Relaxed point defects in HfSn2O6 (Pnnm)

Each is one defect in a periodic cell, named by the atoms that it adds and removes. Nearby atoms may have rearranged, and its site needn't be the most stable one. Unless it was free, the lattice is the bulk crystal's, which may come from another functional.

One O vacancy (Hf14O83Sn28), relaxed in PBEsol:
125
Lattice="0 -9.6001 -3.2036 0 4.8 -9.6107 14.3957 -14.4001 0" pbc="T T T"
Sn 9.61 -14.417 -12.804
O 13.466 -18.271 -11.214
Sn 11.994 -16.813 -11.205
O 10.545 -15.343 -11.204
O 8.67 -13.479 -11.206
O 13.459 -13.479 -11.209
Hf 7.199 -12 -11.212
O 5.726 -10.518 -11.215
O 3.858 -8.657 -11.215
Sn 2.409 -7.186 -11.216
O 0.935 -5.734 -11.208
O 3.854 -3.861 -11.211
O 0.929 -0.939 -11.214
O 12.91 -15.903 -9.571
Sn 9.607 -14.415 -9.608
Hf 14.384 -14.418 -9.606
O 11.057 -12.944 -9.612
O 8.131 -11.065 -9.612
O 12.925 -11.081 -9.615
Sn 4.796 -9.578 -9.615
Sn 9.61 -9.613 -9.615
O 6.27 -8.123 -9.622
O 11.051 -8.134 -9.61
O 3.352 -6.266 -9.613
O 8.139 -6.261 -9.611
Hf -0.001 -4.799 -9.61
Sn 4.79 -4.787 -9.612
O 1.472 -3.317 -9.607
O 6.266 -3.333 -9.614
O 3.35 -1.458 -9.612
O 1.47 1.471 -9.61
O 13.452 -18.304 -7.986
Sn 11.95 -16.855 -7.974
O 10.516 -15.352 -7.992
O 8.669 -13.469 -8.011
O 13.464 -13.469 -8.008
Hf 7.193 -11.995 -8.009
Sn 11.989 -12.017 -8.013
O 5.727 -10.514 -8.01
O 10.543 -10.543 -8.017
O 3.861 -8.66 -8.009
O 8.67 -8.679 -8.017
Sn 2.415 -7.192 -8.009
Hf 7.197 -7.202 -8.011
O 0.947 -5.742 -8.02
O 5.725 -5.72 -8.009
O 3.856 -3.86 -8.011
Sn 2.417 -2.381 -8.01
O 0.942 -0.932 -8.008
O 12.933 -20.689 -6.405
O 8.121 -15.857 -6.407
O 12.931 -15.879 -6.407
Sn 9.591 -14.393 -6.406
O 6.269 -12.922 -6.399
O 11.048 -12.931 -6.406
O 3.347 -11.063 -6.404
O 8.138 -11.06 -6.407
O 12.929 -11.084 -6.414
Sn 4.789 -9.586 -6.407
Sn 9.609 -9.616 -6.418
O 11.048 -8.151 -6.422
O 1.474 -8.13 -6.407
O 6.266 -8.132 -6.406
O 3.345 -6.261 -6.406
O 8.127 -6.263 -6.411
Hf 0.029 -4.819 -6.407
Sn 4.788 -4.783 -6.409
O 1.483 -3.324 -6.408
O 6.26 -3.327 -6.405
O 3.352 -1.458 -6.407
Hf 0.01 0.003 -6.409
O 1.484 1.474 -6.41
O 13.452 -18.304 -4.827
Sn 11.951 -16.855 -4.84
O 10.517 -15.352 -4.82
O 8.673 -13.465 -4.8
O 13.467 -13.47 -4.808
Hf 7.209 -11.979 -4.798
Sn 11.999 -12.016 -4.807
O 5.728 -10.513 -4.804
O 10.577 -10.511 -4.809
O 3.858 -8.661 -4.805
O 8.699 -8.648 -4.813
Sn 2.413 -7.192 -4.805
Hf 7.194 -7.19 -4.806
O 0.946 -5.742 -4.793
O 5.724 -5.714 -4.805
O 3.857 -3.857 -4.804
Sn 2.415 -2.382 -4.806
O 0.942 -0.932 -4.809
O 12.93 -20.688 -3.198
Hf 14.393 -19.201 -3.203
O 11.046 -17.749 -3.188
O 8.128 -15.862 -3.2
O 12.91 -15.903 -3.241
Sn 4.795 -14.377 -3.203
Sn 9.608 -14.414 -3.204
Hf 14.387 -14.417 -3.21
O 6.274 -12.918 -3.204
O 11.054 -12.938 -3.208
O 3.343 -11.06 -3.206
O 8.163 -11.035 -3.204
Hf 0.006 -9.603 -3.203
Sn 4.789 -9.583 -3.202
Sn 9.653 -9.566 -3.204
O 1.482 -8.129 -3.202
O 6.268 -8.131 -3.203
O 3.352 -6.262 -3.202
Sn 4.791 -4.777 -3.202
O 1.47 -3.321 -3.208
Sn 11.994 -16.812 -1.608
O 10.548 -15.337 -1.605
O 8.68 -13.471 -1.605
O 13.46 -13.482 -1.605
Hf 7.215 -11.983 -1.61
Sn 11.996 -12.023 -1.601
O 5.731 -10.516 -1.605
O 10.577 -10.514 -1.598
O 8.7 -8.648 -1.594
Sn 2.412 -7.183 -1.601
Hf 7.194 -7.191 -1.601
O 5.727 -5.713 -1.6
O 3.854 -3.858 -1.601
Sn 2.404 -2.391 -1.601
O 0.928 -0.941 -1.605
